Relaxed structures from a DFT study of an O vacancy near the interface of amorphous ZrO2 on amorphous Al2O3

They can include metastable forms and reference structures, such as a clean host or a free molecule. Learned potentials proposed many of the starting structures, and made any amorphous part.

A reaction's end (Al52O157Zr40), relaxed in HSE06:
249
Lattice="11 0 0 0 11 0 0 0 23.5601" pbc="T T T"
Al 3.274 7.129 0.087
O 0.696 4.503 0.156
Zr 0.014 6.549 0.172
Zr 4.614 2.232 0.431
Zr 1.095 9.46 0.394
O 9.597 3.076 0.524
O 7.111 7.253 0.49
O 2.282 0.146 0.586
O 3.725 5.406 0.558
Zr 8.11 1.788 0.809
Zr 4.465 9.975 1.047
O 10.086 8.271 1.065
Zr 8.038 8.896 1.057
O 1.648 7.555 1.265
O 4.363 7.754 1.433
O 8.556 10.939 1.42
O 7.408 4.989 1.603
O 0.847 1.946 1.682
O 6.297 9.79 1.737
Zr 5.324 5.761 1.904
O 4.339 1.054 1.996
O 4.981 3.651 2.012
O 10.216 5.847 2.115
Zr 10.989 3.811 2.175
O 0.739 9.809 2.385
O 6.95 1.622 2.59
O 3.304 9.852 2.693
Zr 2.061 0.58 2.767
O 1.579 4.316 3.12
Zr 10.644 8.048 3.072
O 8.485 8.943 3.114
Zr 2.978 7.913 3.249
Zr 8.27 5.344 3.404
O 3.923 6.118 3.381
O 6.647 6.7 3.379
Zr 7.41 10.779 3.391
Zr 5.165 2.376 3.604
O 9.466 3.592 3.568
O 1.26 7.076 3.9
O 3.279 1.579 4.114
O 9.016 0.696 4.241
O 6.942 3.941 4.225
O 9.391 6.956 4.39
O 0.966 0.724 4.468
O 6.091 9.613 4.476
Zr 2.665 4.978 4.627
O 4.407 3.901 4.712
Zr 7.466 7.96 4.88
Zr 8.334 2.497 5.025
O 10.917 8.956 4.964
O 3.48 8.404 5.131
O 6.445 1.502 5.171
Zr 10.392 10.819 5.54
O 1.821 3.398 5.678
O 7.524 5.999 5.713
O 8.527 9.588 5.701
Zr 2.318 1.401 5.965
Zr 5.839 4.757 5.993
Zr 10.905 7.16 6.086
O 1.607 5.933 6.164
Zr 4.783 9.471 6.153
O 4.131 0.431 6.311
O 10.011 1.933 6.278
O 10.22 5.179 6.303
O 4.164 5.915 6.437
O 7.74 3.492 6.695
O 6.498 8.346 6.654
O 1.269 10.874 6.778
O 4.902 3.296 7.215
Zr 0.751 4.139 7.234
Zr 5.744 1.446 7.457
Zr 8.517 5.255 7.531
O 1.121 8.107 7.45
Zr 7.809 9.728 7.585
O 9.919 10.475 7.601
O 7.777 0.829 7.652
Zr 2.897 6.915 7.653
O 9.433 7.29 7.666
O 1.581 2.33 7.931
O 5.818 10.381 7.93
O 6.45 5.319 7.97
O 3.784 8.749 7.972
Zr 9.563 1.62 8.26
O 10.027 3.732 8.423
O 1.562 5.473 8.547
Zr 0.748 9.892 8.463
O 4.02 1.044 8.897
Zr 5.147 4.264 9.052
O 6.189 2.451 9.233
O 4.08 6.09 9.401
O 10.997 0.736 9.532
O 8.36 9.236 9.473
Zr 4.331 10.102 9.532
O 8.625 5.587 9.562
Zr 2.275 1.803 9.788
O 3.259 3.666 9.784
O 2.213 10.472 9.772
Zr 9.491 7.442 9.909
O 8.965 2.182 10.134
O 0.077 8.723 10.051
O 5.773 8.499 10.232
O 2.308 7.418 10.336
Zr 2.148 5.32 10.476
O 0.868 3.708 10.636
Zr 9.617 4.064 10.632
O 5.861 10.99 10.68
Zr 4.367 7.339 11.039
Zr 5.643 1.943 11.127
O 5.667 4.115 11.075
O 10.675 6.06 11.088
Zr 7.289 9.614 11.196
O 3.638 9.187 11.433
Zr 10.202 0.873 11.473
O 3.733 1.628 11.464
O 8.478 7.854 11.586
Zr 1.545 8.976 11.597
O 1.319 1.437 11.744
O 8.257 0.312 11.933
O 8.278 4.457 12.127
Al 6.572 5.054 12.237
O 3.3 5.926 12.189
O 10.216 2.748 12.265
O 10.96 10.123 12.305
Al 0.921 3.172 12.367
Al 2.759 1.216 12.916
O 6.486 2.055 12.941
Al 10.815 6.271 12.864
O 1.162 7.465 13.01
Al 7.583 7.303 13.095
O 6.963 9.06 13.147
O 0.757 4.793 13.195
O 2.113 10.471 13.413
Al 8.116 1.314 13.522
O 2.228 2.874 13.562
O 9.17 6.298 13.692
O 4.249 0.63 13.836
O 9.836 0.758 13.846
Al 2.781 6.576 13.804
O 6.632 4.64 14
Al 8.413 4.545 14.098
O 3.57 8.186 14.123
Al 0.324 10.684 14.076
Al 5.638 1.501 14.416
O 8.644 2.817 14.443
Al 3.583 10.01 14.44
O 4.409 5.876 14.646
O 7.041 0.42 14.712
Al 1.536 4.068 14.848
Al 6.86 9.641 14.831
O 6.784 7.344 14.919
O 0.843 1.189 15.106
Al 10.216 2.122 15.09
Al 4.916 7.541 15.189
Al 5.433 4.619 15.273
O 1.974 5.813 15.251
O 5.182 9.487 15.434
O 10.809 9.636 15.399
O 5.239 2.826 15.533
O 10.829 3.834 15.47
O 8.233 9.166 15.838
O 8.42 5.208 15.963
O 3.045 10.77 15.961
Al 8.203 7.299 16.096
Al 2.182 1.317 16.237
O 2.385 3.17 16.181
O 9.974 7.076 16.399
O 9.604 1.216 16.491
Al 9.312 10.415 16.545
Al 10.226 5.178 16.603
Al 0.046 8.454 16.691
O 4.326 7.362 16.851
O 5.84 4.873 17.048
Al 2.238 6.232 16.995
Al 4.341 10.305 17.176
Al 5.485 2.43 17.309
O 1.614 7.905 17.345
O 5.262 0.758 17.392
O 7.231 2.844 17.529
Al 7.629 4.649 17.498
O 0.698 5.483 17.537
Al 8.483 1.646 17.747
O 7.349 7.15 17.681
O 10.348 9.704 17.816
O 8.011 10.965 17.819
O 2.45 1.527 17.946
Al 2.513 3.369 17.973
Al 5.61 7.628 18.001
O 9.561 4.359 18.105
O 3.17 5.167 18.073
O 5.544 9.356 18.197
O 2.971 10.057 18.401
O 4.383 3.16 18.582
Al 4.881 4.977 18.622
Al 2.12 8.645 18.882
Al 6.901 10.211 18.914
O 1.139 3.533 19.146
Al 0.118 5.035 19.22
O 7.588 5.098 19.242
O 9.093 2.045 19.321
O 5.292 6.578 19.355
Al 10.673 10.369 19.429
Al 2.656 0.492 19.453
Al 7.992 6.93 19.458
O 9.723 6.816 19.669
O 7.659 8.82 19.71
O 0.834 0.62 19.763
Al 8.782 3.821 19.771
O 0.655 8.966 19.839
O 1.108 6.218 20.174
O 3.02 7.91 20.18
O 6.669 0.405 20.279
Al 0.971 2.299 20.401
O 2.724 1.991 20.471
O 5.31 4.428 20.45
Al 3.946 3.209 20.583
Al 10.992 7.528 20.606
O 9.423 10.781 20.574
Al 8.226 1.269 20.714
O 10.223 4.211 20.744
O 3.717 10.62 20.766
O 7.794 3.027 21.049
Al 2.671 6.298 21.017
Al 5.688 6.07 21.175
O 7.24 6.938 21.173
Al 5.241 0.27 21.447
O 2.956 4.516 21.359
Al 7.222 8.673 21.414
Al 3.936 8.867 21.393
O 5.031 2.217 21.604
O 5.637 9.352 21.697
Al 6.343 3.453 21.846
O 4.296 6.944 21.942
O 0.425 2.401 22.112
O 0.033 8.036 22.311
Al 9.492 10.624 22.323
O 8.431 1.009 22.491
Al 10.315 3.842 22.561
O 6.354 5.06 22.595
O 8.37 9.291 22.602
O 1.927 6.34 22.672
O 9.389 5.485 22.96
Al 2.465 4.541 23.127
O 3.095 8.923 23.059
O 0.022 10.935 23.087
O 5.055 0.34 23.227
Al 1.242 1.537 23.511
O 6.549 2.689 23.51
O 2.742 2.772 23.456
Al 7.717 5.692 23.525
